Relaxed structures from a DFT study of butanal adsorbed on Mo(110), with half a layer of O in threefold hollows (2×1)

They can include metastable forms and reference structures, such as a clean host or a free molecule. Learned potentials proposed many of the starting structures, and made any amorphous part.

A slab (C4H8Mo64O9), relaxed in r2SCAN+rVV10 with the first 32 atoms held:
85
Lattice="10.8912 0 0 -3.6304 10.2683 0 0 0 29" pbc="T T F"
Mo 0.908 1.284 5
Mo 3.63 1.284 5
Mo 6.353 1.284 5
Mo 9.076 1.284 5
Mo 0 3.851 5
Mo 2.723 3.851 5
Mo 5.446 3.851 5
Mo 8.168 3.851 5
Mo -0.908 6.418 5
Mo 1.815 6.418 5
Mo 4.538 6.418 5
Mo 7.261 6.418 5
Mo -1.815 8.985 5
Mo 0.908 8.985 5
Mo 3.63 8.985 5
Mo 6.353 8.985 5
Mo 0 0 7.223
Mo 2.723 0 7.223
Mo 5.446 0 7.223
Mo 8.168 0 7.223
Mo -0.908 2.567 7.223
Mo 1.815 2.567 7.223
Mo 4.538 2.567 7.223
Mo 7.261 2.567 7.223
Mo -1.815 5.134 7.223
Mo 0.908 5.134 7.223
Mo 3.63 5.134 7.223
Mo 6.353 5.134 7.223
Mo -2.723 7.701 7.223
Mo 0 7.701 7.223
Mo 2.723 7.701 7.223
Mo 5.446 7.701 7.223
Mo 3.608 1.298 9.425
Mo 9.058 1.307 9.42
Mo 2.709 3.871 9.445
Mo 8.142 3.851 9.411
Mo 1.799 6.436 9.448
Mo 7.243 6.432 9.416
Mo 6.34 9.002 9.423
Mo 0.903 1.293 9.479
Mo 6.342 1.289 9.482
Mo -0.005 3.85 9.469
Mo 5.426 3.862 9.489
Mo -0.922 6.419 9.469
Mo 4.529 6.432 9.495
Mo -1.814 8.983 9.483
Mo 0.901 8.983 9.455
Mo 3.642 9.003 9.482
Mo 5.345 0.113 11.611
Mo 10.791 0.081 11.618
Mo 9.865 2.64 11.621
Mo 4.426 2.655 11.634
Mo 8.947 5.216 11.592
Mo 8.087 7.788 11.623
Mo 1.84 2.541 11.698
Mo 7.279 2.541 11.695
Mo 0.873 5.081 11.671
Mo 6.367 5.104 11.676
Mo 3.511 5.272 11.711
Mo 2.628 7.715 11.728
Mo 5.469 7.693 11.678
Mo -0.885 10.234 11.697
Mo 4.551 10.227 11.685
Mo 0.034 7.682 11.755
O 1.307 0.916 12.8
O 6.756 0.914 12.806
O 0.38 3.448 12.811
O 5.833 3.481 12.813
O -0.589 5.991 12.8
O 5.041 6.071 12.83
O -1.428 8.634 12.831
O 4.119 8.646 12.853
O 1.472 7.678 13.428
C 2.112 6.459 13.668
H 1.355 5.661 13.797
H 3.746 4.466 14.387
H 3.911 7.042 14.7
C 3.018 6.441 14.877
C 3.39 5.015 15.271
H 2.494 4.486 15.612
H 2.464 6.919 15.695
H 5.39 5.44 15.964
C 4.475 4.974 16.335
H 4.71 3.949 16.622
H 4.164 5.514 17.233

A slab (C4H8Mo64O9), relaxed in r2SCAN+rVV10 with the first 32 atoms held:
85
Lattice="10.8912 0 0 -3.6304 10.2683 0 0 0 29" pbc="T T F"
Mo 0.908 1.284 5
Mo 3.63 1.284 5
Mo 6.353 1.284 5
Mo 9.076 1.284 5
Mo 0 3.851 5
Mo 2.723 3.851 5
Mo 5.446 3.851 5
Mo 8.168 3.851 5
Mo -0.908 6.418 5
Mo 1.815 6.418 5
Mo 4.538 6.418 5
Mo 7.261 6.418 5
Mo -1.815 8.985 5
Mo 0.908 8.985 5
Mo 3.63 8.985 5
Mo 6.353 8.985 5
Mo 0 0 7.223
Mo 2.723 0 7.223
Mo 5.446 0 7.223
Mo 8.168 0 7.223
Mo -0.908 2.567 7.223
Mo 1.815 2.567 7.223
Mo 4.538 2.567 7.223
Mo 7.261 2.567 7.223
Mo -1.815 5.134 7.223
Mo 0.908 5.134 7.223
Mo 3.63 5.134 7.223
Mo 6.353 5.134 7.223
Mo -2.723 7.701 7.223
Mo 0 7.701 7.223
Mo 2.723 7.701 7.223
Mo 5.446 7.701 7.223
Mo 3.612 1.303 9.421
Mo 9.067 1.285 9.449
Mo 2.704 3.871 9.417
Mo 8.156 3.868 9.437
Mo 1.789 6.425 9.411
Mo 4.517 6.41 9.45
Mo 7.232 6.434 9.443
Mo 0.891 8.999 9.42
Mo 0.919 1.305 9.463
Mo 6.352 1.288 9.481
Mo -0.011 3.855 9.484
Mo 5.438 3.858 9.483
Mo -0.925 6.432 9.486
Mo -1.836 9.005 9.505
Mo 3.624 8.989 9.479
Mo 6.345 8.991 9.462
Mo 5.326 0.095 11.623
Mo 4.436 2.648 11.625
Mo 9.887 2.623 11.635
Mo 3.524 5.242 11.603
Mo 8.963 5.264 11.644
Mo 2.609 7.778 11.598
Mo 8.158 0.023 11.709
Mo 10.732 0.079 11.749
Mo 1.834 2.539 11.665
Mo 7.279 2.559 11.701
Mo 0.926 5.11 11.685
Mo 6.353 5.113 11.695
Mo 0.007 7.68 11.68
Mo 5.42 7.684 11.704
Mo 8.087 7.73 11.696
Mo -0.897 10.248 11.679
O 6.732 0.942 12.824
O 1.419 0.967 12.838
O 0.393 3.485 12.794
O 5.831 3.486 12.809
O -0.482 6.048 12.821
O 4.934 6.022 12.824
O -1.355 8.63 12.833
O 3.95 8.599 12.797
O 6.753 8.504 13.179
C 6.354 9.765 13.743
H 5.292 9.703 14.006
H -0.283 2.008 14.67
H -2.676 10.118 14.768
C 7.144 10.158 14.965
C 10.37 1.277 15.448
H 9.283 1.313 15.593
H 6.926 9.416 15.746
H 1.271 1.66 16.599
C 0.187 1.665 16.738
H -0.104 2.664 17.064
H -0.048 0.966 17.544

A slab (C4H8Mo64O9), relaxed in r2SCAN+rVV10 with the first 32 atoms held:
85
Lattice="10.8912 0 0 -3.6304 10.2683 0 0 0 29" pbc="T T F"
Mo 0.908 1.284 5
Mo 3.63 1.284 5
Mo 6.353 1.284 5
Mo 9.076 1.284 5
Mo 0 3.851 5
Mo 2.723 3.851 5
Mo 5.446 3.851 5
Mo 8.168 3.851 5
Mo -0.908 6.418 5
Mo 1.815 6.418 5
Mo 4.538 6.418 5
Mo 7.261 6.418 5
Mo -1.815 8.985 5
Mo 0.908 8.985 5
Mo 3.63 8.985 5
Mo 6.353 8.985 5
Mo 0 0 7.223
Mo 2.723 0 7.223
Mo 5.446 0 7.223
Mo 8.168 0 7.223
Mo -0.908 2.567 7.223
Mo 1.815 2.567 7.223
Mo 4.538 2.567 7.223
Mo 7.261 2.567 7.223
Mo -1.815 5.134 7.223
Mo 0.908 5.134 7.223
Mo 3.63 5.134 7.223
Mo 6.353 5.134 7.223
Mo -2.723 7.701 7.223
Mo 0 7.701 7.223
Mo 2.723 7.701 7.223
Mo 5.446 7.701 7.223
Mo 3.616 1.312 9.413
Mo 9.068 1.295 9.437
Mo 2.696 3.866 9.415
Mo 8.14 3.868 9.446
Mo 1.796 6.435 9.421
Mo -1.796 9.021 9.44
Mo 0.89 9.009 9.42
Mo 6.345 8.986 9.435
Mo 0.9 1.292 9.48
Mo 6.35 1.287 9.481
Mo 5.428 3.848 9.461
Mo -0.018 3.873 9.482
Mo -0.927 6.443 9.511
Mo 4.531 6.419 9.476
Mo 7.259 6.419 9.475
Mo 3.632 8.99 9.479
Mo 5.344 0.078 11.619
Mo 4.427 2.676 11.6
Mo 9.863 2.684 11.626
Mo 3.517 5.207 11.607
Mo 2.603 7.789 11.615
Mo 10.799 0.015 11.655
Mo 1.823 2.545 11.683
Mo 7.251 2.517 11.687
Mo 0.901 5.119 11.681
Mo 6.345 5.101 11.726
Mo 8.966 5.106 11.746
Mo 0.008 7.679 11.685
Mo 5.449 7.679 11.693
Mo 8.029 7.827 11.711
Mo 4.561 10.233 11.695
Mo -0.882 10.259 11.658
O 1.285 0.923 12.789
O 6.747 0.891 12.807
O 5.83 3.416 12.824
O 0.412 3.485 12.812
O 4.879 6.044 12.799
O -0.467 6.066 12.838
O 4.024 8.613 12.81
O -1.286 8.714 12.841
O 7.703 5.493 13.341
C 7.727 6.862 13.728
H -2.14 7.081 14.055
H 6.549 9.291 14.257
H 5.743 6.938 14.605
C 6.768 7.231 14.837
C 6.83 8.721 15.159
H -3.029 9.015 15.379
H 7.057 6.657 15.729
H 4.865 8.869 16.05
C 5.901 9.112 16.297
H 5.955 10.182 16.503
H 6.161 8.58 17.215

A slab (C4H8Mo64O9), relaxed in r2SCAN+rVV10 with the first 32 atoms held:
85
Lattice="10.8912 0 0 -3.6304 10.2683 0 0 0 29" pbc="T T F"
Mo 0.908 1.284 5
Mo 3.63 1.284 5
Mo 6.353 1.284 5
Mo 9.076 1.284 5
Mo 0 3.851 5
Mo 2.723 3.851 5
Mo 5.446 3.851 5
Mo 8.168 3.851 5
Mo -0.908 6.418 5
Mo 1.815 6.418 5
Mo 4.538 6.418 5
Mo 7.261 6.418 5
Mo -1.815 8.985 5
Mo 0.908 8.985 5
Mo 3.63 8.985 5
Mo 6.353 8.985 5
Mo 0 0 7.223
Mo 2.723 0 7.223
Mo 5.446 0 7.223
Mo 8.168 0 7.223
Mo -0.908 2.567 7.223
Mo 1.815 2.567 7.223
Mo 4.538 2.567 7.223
Mo 7.261 2.567 7.223
Mo -1.815 5.134 7.223
Mo 0.908 5.134 7.223
Mo 3.63 5.134 7.223
Mo 6.353 5.134 7.223
Mo -2.723 7.701 7.223
Mo 0 7.701 7.223
Mo 2.723 7.701 7.223
Mo 5.446 7.701 7.223
Mo 3.604 1.284 9.411
Mo 9.062 1.304 9.445
Mo 2.705 3.865 9.417
Mo 8.151 3.87 9.447
Mo 1.802 6.434 9.424
Mo 0.891 9.009 9.42
Mo 6.331 9 9.425
Mo 0.888 1.295 9.49
Mo 6.349 1.283 9.47
Mo -0.01 3.865 9.495
Mo 5.431 3.853 9.469
Mo -0.895 6.437 9.481
Mo 4.539 6.416 9.483
Mo 7.254 6.416 9.455
Mo -1.826 8.991 9.48
Mo 3.625 8.994 9.479
Mo 5.328 0.072 11.62
Mo 10.78 0.088 11.638
Mo 4.41 2.65 11.593
Mo 3.549 5.219 11.625
Mo 2.623 7.782 11.618
Mo 8.067 7.817 11.61
Mo 1.828 2.537 11.677
Mo 7.224 2.513 11.668
Mo 9.866 2.712 11.711
Mo 0.931 5.125 11.681
Mo 8.982 5.148 11.725
Mo 0.014 7.661 11.682
Mo 5.468 7.666 11.697
Mo -0.889 10.242 11.694
Mo 4.563 10.242 11.699
Mo 6.388 5.113 11.756
O 1.294 0.914 12.812
O 6.733 0.88 12.81
O 5.768 3.421 12.801
O 0.499 3.497 12.832
O 4.925 6.066 12.832
O -1.412 8.616 12.805
O 4.03 8.617 12.8
O -0.418 6.083 12.851
O 7.826 5.103 13.422
C 8.488 3.892 13.662
H 7.743 3.083 13.796
H -0.747 4.694 14.761
C 9.381 3.922 14.879
H -0.985 2.964 14.95
H 8.032 5.117 16.049
C 8.565 4.169 16.151
H 7.801 3.389 16.251
H -0.687 4.983 17.311
C -1.437 4.192 17.386
H -0.907 3.245 17.508
H 8.871 4.369 18.29

A slab (C4H8Mo64O9), relaxed in r2SCAN+rVV10 with the first 32 atoms held:
85
Lattice="10.8912 0 0 -3.6304 10.2683 0 0 0 29" pbc="T T F"
Mo 0.908 1.284 5
Mo 3.63 1.284 5
Mo 6.353 1.284 5
Mo 9.076 1.284 5
Mo 0 3.851 5
Mo 2.723 3.851 5
Mo 5.446 3.851 5
Mo 8.168 3.851 5
Mo -0.908 6.418 5
Mo 1.815 6.418 5
Mo 4.538 6.418 5
Mo 7.261 6.418 5
Mo -1.815 8.985 5
Mo 0.908 8.985 5
Mo 3.63 8.985 5
Mo 6.353 8.985 5
Mo 0 0 7.223
Mo 2.723 0 7.223
Mo 5.446 0 7.223
Mo 8.168 0 7.223
Mo -0.908 2.567 7.223
Mo 1.815 2.567 7.223
Mo 4.538 2.567 7.223
Mo 7.261 2.567 7.223
Mo -1.815 5.134 7.223
Mo 0.908 5.134 7.223
Mo 3.63 5.134 7.223
Mo 6.353 5.134 7.223
Mo -2.723 7.701 7.223
Mo 0 7.701 7.223
Mo 2.723 7.701 7.223
Mo 5.446 7.701 7.223
Mo 3.618 1.294 9.434
Mo 9.059 1.31 9.418
Mo 2.709 3.853 9.427
Mo 8.144 3.873 9.431
Mo 1.809 6.44 9.441
Mo 7.236 6.435 9.427
Mo 0.9 8.992 9.432
Mo 6.344 9.01 9.416
Mo 0.905 1.29 9.481
Mo 6.35 1.293 9.482
Mo -0.004 3.856 9.479
Mo 5.433 3.866 9.492
Mo -0.912 6.424 9.473
Mo 4.524 6.433 9.513
Mo -1.819 8.993 9.479
Mo 3.627 8.998 9.487
Mo 5.351 0.029 11.63
Mo 10.789 0.091 11.62
Mo 9.865 2.633 11.621
Mo 4.421 2.673 11.634
Mo 3.489 5.134 11.629
Mo 8.927 5.231 11.628
Mo 8.058 7.786 11.632
Mo 1.824 2.515 11.692
Mo 7.266 2.541 11.693
Mo 0.886 5.076 11.661
Mo 6.395 5.108 11.72
Mo 0.001 7.66 11.679
Mo 2.584 7.742 11.722
Mo 5.473 7.712 11.673
Mo -0.871 10.232 11.698
Mo 4.556 10.256 11.674
O 1.307 0.897 12.811
O 6.738 0.915 12.798
O 0.388 3.452 12.806
O 5.854 3.476 12.832
O -0.503 6.025 12.8
O -1.417 8.609 12.809
O 4.115 8.684 12.824
O 5.073 6.143 13.031
O 2.85 6.284 13.32
C 4.049 6.258 14.063
H 3.926 4.167 14.427
H 4.203 7.216 14.566
H 6.252 5.006 15.043
C 4.105 5.083 15.003
H 3.266 5.189 15.698
C 5.425 4.979 15.758
H 5.446 2.825 15.917
H 5.542 5.852 16.41
C 5.504 3.697 16.573
H 6.441 3.637 17.128
H 4.683 3.632 17.291

The free adsorbate (C4H8O), relaxed in r2SCAN+rVV10:
13
C4H8O
C 1.18 -0.735 1.128
C 0.15 -0.648 0.011
C -0.307 0.793 -0.241
C -1.388 0.847 -1.278
O -1.329 1.464 -2.31
H 1.502 -1.765 1.289
H 0.77 -0.36 2.068
H 2.064 -0.141 0.892
H 0.567 -1.056 -0.914
H -0.72 -1.264 0.258
H 0.523 1.428 -0.556
H -0.72 1.2 0.691
H -2.292 0.237 -1.038

A slab (C4H8Mo64O9), relaxed in rev-vdW-DF2 with the first 32 atoms held:
85
Lattice="10.9054 0 0 -3.6351 10.2817 0 0 0 29.0377" pbc="T T F"
Mo 0.909 1.286 5.007
Mo 3.635 1.286 5.007
Mo 6.361 1.286 5.007
Mo 9.088 1.286 5.007
Mo 0 3.856 5.007
Mo 2.727 3.856 5.007
Mo 5.453 3.856 5.007
Mo 8.179 3.856 5.007
Mo -0.909 6.426 5.007
Mo 1.817 6.426 5.007
Mo 4.544 6.426 5.007
Mo 7.27 6.426 5.007
Mo -1.817 8.997 5.007
Mo 0.909 8.997 5.007
Mo 3.635 8.997 5.007
Mo 6.361 8.997 5.007
Mo 0 0 7.232
Mo 2.727 0 7.232
Mo 5.453 0 7.232
Mo 8.179 0 7.232
Mo -0.909 2.57 7.232
Mo 1.817 2.57 7.232
Mo 4.544 2.57 7.232
Mo 7.27 2.57 7.232
Mo -1.817 5.141 7.232
Mo 0.909 5.141 7.232
Mo 3.635 5.141 7.232
Mo 6.361 5.141 7.232
Mo -2.727 7.711 7.232
Mo 0 7.711 7.232
Mo 2.727 7.711 7.232
Mo 5.453 7.711 7.232
Mo 3.611 1.301 9.436
Mo 9.069 1.31 9.431
Mo 8.151 3.857 9.422
Mo 7.251 6.44 9.427
Mo 6.347 9.015 9.433
Mo 0.903 1.295 9.491
Mo 6.348 1.292 9.493
Mo -0.005 3.856 9.48
Mo 2.711 3.877 9.455
Mo 5.43 3.868 9.502
Mo -0.924 6.428 9.482
Mo 1.8 6.448 9.46
Mo 4.533 6.441 9.505
Mo -1.817 8.995 9.495
Mo 0.902 8.995 9.469
Mo 3.645 9.014 9.493
Mo 5.348 0.121 11.625
Mo 10.801 0.088 11.632
Mo 9.873 2.649 11.635
Mo 8.953 5.226 11.61
Mo 8.09 7.803 11.637
Mo 7.28 2.549 11.705
Mo 1.833 2.55 11.708
Mo 4.427 2.667 11.652
Mo 0.863 5.093 11.677
Mo 6.368 5.115 11.686
Mo 3.516 5.282 11.721
Mo 2.632 7.732 11.748
Mo 5.469 7.707 11.687
Mo 4.548 10.248 11.693
Mo -0.895 10.252 11.708
Mo 0.024 7.698 11.771
O 1.311 0.921 12.825
O 6.769 0.918 12.83
O 0.384 3.458 12.834
O 5.846 3.488 12.838
O -0.59 6.004 12.824
O 5.047 6.08 12.853
O -1.435 8.646 12.856
O 4.13 8.663 12.876
O 1.464 7.716 13.449
C 2.109 6.499 13.709
H 1.355 5.688 13.828
H 3.734 4.496 14.461
H 3.924 7.085 14.735
C 3.018 6.492 14.921
C 3.374 5.064 15.34
H 2.462 4.544 15.683
H 2.464 6.994 15.736
H 5.381 5.483 16.054
C 4.449 5.025 16.42
H 4.676 3.993 16.721
H 4.132 5.577 17.318

A slab (C4H8Mo64O9), relaxed in vdW-DF2 with the first 32 atoms held:
85
Lattice="11.1831 0 0 -3.7277 10.5435 0 0 0 29.7772" pbc="T T F"
Mo 0.932 1.318 5.134
Mo 3.727 1.318 5.134
Mo 6.523 1.318 5.134
Mo 9.319 1.318 5.134
Mo 0 3.954 5.134
Mo 2.796 3.954 5.134
Mo 5.592 3.954 5.134
Mo 8.387 3.954 5.134
Mo -0.932 6.59 5.134
Mo 1.864 6.59 5.134
Mo 4.66 6.59 5.134
Mo 7.456 6.59 5.134
Mo -1.864 9.226 5.134
Mo 0.932 9.226 5.134
Mo 3.727 9.226 5.134
Mo 6.523 9.226 5.134
Mo 0 0 7.417
Mo 2.796 0 7.417
Mo 5.592 0 7.417
Mo 8.387 0 7.417
Mo -0.932 2.636 7.417
Mo 1.864 2.636 7.417
Mo 4.66 2.636 7.417
Mo 7.456 2.636 7.417
Mo -1.864 5.272 7.417
Mo 0.932 5.272 7.417
Mo 3.727 5.272 7.417
Mo 6.523 5.272 7.417
Mo -2.796 7.907 7.417
Mo 0 7.907 7.417
Mo 2.796 7.907 7.417
Mo 5.592 7.907 7.417
Mo 0.928 1.328 9.732
Mo 3.701 1.335 9.674
Mo 6.513 1.327 9.736
Mo 9.3 1.349 9.671
Mo 0.002 3.958 9.726
Mo 2.787 3.97 9.692
Mo 5.574 3.965 9.749
Mo 8.36 3.959 9.668
Mo -0.948 6.592 9.721
Mo 1.844 6.616 9.698
Mo 7.434 6.604 9.668
Mo -1.858 9.222 9.74
Mo 0.93 9.224 9.717
Mo 3.741 9.244 9.743
Mo 6.508 9.245 9.673
Mo 4.648 6.609 9.75
Mo 5.462 0.14 11.923
Mo 11.058 0.094 11.926
Mo 10.113 2.707 11.939
Mo 9.171 5.367 11.912
Mo 8.277 7.995 11.935
Mo 1.906 2.603 12.012
Mo 7.49 2.605 12.012
Mo 4.532 2.713 11.957
Mo 0.902 5.203 11.955
Mo 6.551 5.232 11.997
Mo 3.591 5.418 12
Mo 5.628 7.886 11.991
Mo -0.907 10.502 12.008
Mo 4.683 10.495 11.991
Mo 0.034 7.885 12.067
Mo 2.679 7.893 12.08
O 1.34 0.933 13.121
O 6.946 0.931 13.127
O 0.398 3.542 13.123
O 5.983 3.561 13.138
O -0.567 6.136 13.122
O -1.485 8.852 13.149
O 5.164 6.215 13.154
O 4.243 8.88 13.168
O 1.471 8.056 13.836
C 2.107 6.924 14.292
H 1.439 6.066 14.387
H 3.956 7.663 15.138
H 3.929 5.077 15.173
C 3.094 7.065 15.433
C 3.541 5.695 15.989
H 2.578 7.631 16.223
H 2.673 5.168 16.401
H 5.524 6.311 16.65
C 4.632 5.836 17.066
H 4.922 4.86 17.459
H 4.285 6.447 17.904
